Relaxed structures: Cmc21 Rb2Se3(010) on Cmce Bi2TeO6(010)

1 cell of Rb2Se3(010) on 2 of Bi2TeO6(010), with [001] along [10-1]; the film is strained by −2.8% and −3.7% in the plane and +2.9% along its normal. The learned potential PET-MAD placed the film on the substrate, for up to three pairs of terminations. DFT then relaxed up to 6 Å on each side of the interface, with the rest of the substrate held and the rest of the film rigid, and the same atoms of each slab alone.

The interface (24 Bi, 72 O, 20 Rb, 30 Se and 12 Te atoms), relaxed in r2SCAN+rVV10:
158
Lattice="5.362 5.3732 0 -5.362 5.3732 0 0 0 67.2" pbc="T T F"
O -1.409 1.718 7.274
O -4.091 6.346 7.277
O 1.271 6.346 7.277
O -1.409 7.091 7.274
Bi 0.225 2.377 8.334
Bi -2.455 5.683 8.325
Bi 2.907 5.683 8.325
Bi 0.225 7.751 8.334
O -0.152 0.562 9.599
O -0.152 5.935 9.599
O -2.833 7.492 9.601
O 2.529 7.492 9.601
O -1.135 3.772 10.917
O -3.817 4.285 10.916
O 1.545 4.285 10.916
O -1.135 9.145 10.917
Te 2.643 2.679 11.409
Te -0.037 5.378 11.408
Te 5.325 5.378 11.408
Te 2.643 8.053 11.409
O 1.063 1.587 11.871
O -1.618 6.473 11.874
O 3.744 6.473 11.874
O 1.063 6.96 11.871
O -2.681 3.08 13.245
O 2.681 3.08 13.245
O 0 4.98 13.245
O 0 10.353 13.245
Bi 0 2.739 14.259
Bi -2.681 5.321 14.259
Bi 2.681 5.321 14.259
Bi 0 8.112 14.259
O -4.022 4.03 15.527
O -1.341 4.03 15.527
O 1.341 4.03 15.527
O 4.021 4.03 15.527
O -1.341 1.343 15.565
O 1.341 1.343 15.565
O -1.341 6.717 15.565
O 1.341 6.717 15.565
Bi 0 0.052 16.833
Bi 0 5.425 16.833
Bi -2.681 8.008 16.833
Bi 2.681 8.008 16.833
O 0 2.293 17.847
O -2.681 5.766 17.847
O 2.681 5.766 17.847
O 0 7.667 17.847
O -4.021 4.03 19.227
O -1.341 4.03 19.227
O 1.341 4.03 19.227
O 4.022 4.03 19.227
Te 0 2.687 19.669
Te -2.681 5.373 19.669
Te 2.681 5.373 19.669
Te 0 8.06 19.669
O -1.341 1.343 20.11
O 1.341 1.343 20.11
O -1.341 6.717 20.11
O 1.341 6.717 20.11
O 0 3.08 21.49
O -2.681 4.98 21.49
O 2.681 4.98 21.49
O 0 8.453 21.49
Bi -2.681 2.739 22.505
Bi 2.681 2.739 22.505
Bi 0 5.321 22.505
Bi 0 10.695 22.505
O -1.341 1.343 23.81
O 1.341 1.343 23.81
O -4.022 4.03 23.772
O -1.341 4.03 23.772
O 1.341 4.03 23.772
O 4.021 4.03 23.772
O -1.341 6.717 23.81
O 1.341 6.717 23.81
Bi 0 2.635 25.078
Bi -2.681 5.425 25.078
Bi 2.681 5.425 25.078
Bi 0 8.008 25.078
O 0 0.393 26.092
O 0 5.766 26.092
O -2.681 7.667 26.092
O 2.681 7.667 26.092
O -3.731 4.273 27.533
O 1.583 4.253 27.482
O -1.077 9.166 27.488
O -1.041 3.744 27.612
Te -5.353 5.367 27.91
Te 0.051 5.38 27.911
Te -2.64 8.046 27.944
Te 2.697 8.028 27.929
O 1.121 1.563 28.348
O -1.556 6.403 28.318
O 1.106 6.978 28.345
O 3.792 6.438 28.359
O 2.731 3.112 29.742
O 0.195 10.234 29.717
O -2.579 3.078 29.782
O 0.15 4.975 29.776
Bi -2.874 5.039 30.691
Bi 0.053 3.072 30.766
Bi -0.871 9.348 31.449
O 3.622 5.855 31.741
Bi 1.554 6.006 31.819
O -1.384 4.096 31.941
O 1.463 3.958 32.105
O -4.323 4.697 32.198
Rb -0.466 1.388 33.996
Rb -2.099 5.299 34.23
Se -1.308 8.734 34.632
Se 1.402 6.079 34.689
Se 0.932 8.345 35.283
Se 1.027 2.995 36.453
Se -1.271 3.374 36.967
Se -3.978 6.08 37.005
Rb 3.414 5.379 37.558
Rb -0.706 6.669 37.744
Rb -3.412 3.946 39.619
Rb 0.723 2.719 39.782
Se 1.425 6.048 40.496
Se -1.32 8.76 40.507
Se 3.722 5.697 41.031
Se -1.643 5.698 41.951
Se -1.32 3.39 42.474
Se -3.941 6.053 42.481
Rb 0.725 8.092 43.198
Rb 1.952 3.95 43.357
Rb -0.731 1.259 45.184
Rb -1.958 5.405 45.347
Se 1.361 6.073 46.072
Se -1.256 8.735 46.06
Se 1.041 8.384 46.595
Se 1.038 3.011 47.516
Se -1.26 3.366 48.046
Se -4.001 6.076 48.038
Rb 3.406 5.405 48.763
Rb -0.729 6.636 48.921
Rb -3.412 3.946 50.749
Rb 0.723 2.719 50.912
Se 1.425 6.048 51.625
Se -1.32 8.76 51.636
Se 3.722 5.697 52.16
Se -1.643 5.698 53.08
Se -1.32 3.39 53.603
Se -3.941 6.053 53.61
Rb 0.725 8.092 54.327
Rb 1.952 3.95 54.486
Rb -0.702 1.285 56.326
Rb -1.97 5.381 56.453
Se 1.372 6.073 57.214
Se -1.289 8.737 57.211
Se 1.029 8.39 57.722
Se 0.985 2.977 58.764
Se -1.324 3.363 59.233
Se -3.994 6.043 59.224
Rb 3.486 5.477 59.829
Rb -0.798 6.56 59.911

The strained slab of Cmc21 Rb2Se3(010) alone (20 Rb and 30 Se atoms), relaxed in r2SCAN+rVV10:
50
Lattice="5.362 5.3732 0 -5.362 5.3732 0 0 0 40.32" pbc="T T F"
Rb -0.793 1.215 7.337
Rb -1.887 5.494 7.392
Se 1.356 6.062 7.996
Se -1.329 8.744 7.992
Se 0.991 8.382 8.445
Se 1.038 3.053 9.518
Se -1.291 3.381 10.008
Se -3.995 6.098 10.009
Rb 3.385 5.398 10.753
Rb -0.691 6.689 10.862
Rb -3.417 3.968 12.724
Rb 0.718 2.74 12.887
Se 1.42 6.07 13.601
Se -1.325 8.782 13.612
Se 3.716 5.719 14.136
Se -1.649 5.72 15.056
Se -1.325 3.412 15.579
Se -3.947 6.075 15.586
Rb 0.72 8.114 16.303
Rb 1.946 3.971 16.462
Rb -0.736 1.281 18.289
Rb -1.963 5.427 18.452
Se 1.356 6.095 19.177
Se -1.261 8.757 19.166
Se 1.035 8.406 19.701
Se 1.032 3.033 20.621
Se -4.006 6.098 21.143
Se -1.266 3.388 21.151
Rb 3.401 5.427 21.868
Rb -0.735 6.658 22.027
Rb -3.417 3.968 23.854
Rb 0.718 2.74 24.017
Se 1.42 6.07 24.73
Se -1.325 8.782 24.742
Se 3.716 5.719 25.265
Se -1.649 5.72 26.185
Se -1.325 3.412 26.708
Se -3.947 6.075 26.715
Rb 0.72 8.114 27.432
Rb 1.946 3.971 27.591
Rb -0.707 1.307 29.431
Rb -1.976 5.403 29.558
Se 1.366 6.095 30.319
Se -1.294 8.759 30.316
Se 1.023 8.412 30.827
Se 0.979 2.999 31.869
Se -1.33 3.385 32.338
Se -3.999 6.065 32.329
Rb 3.481 5.499 32.934
Rb -0.803 6.582 33.016
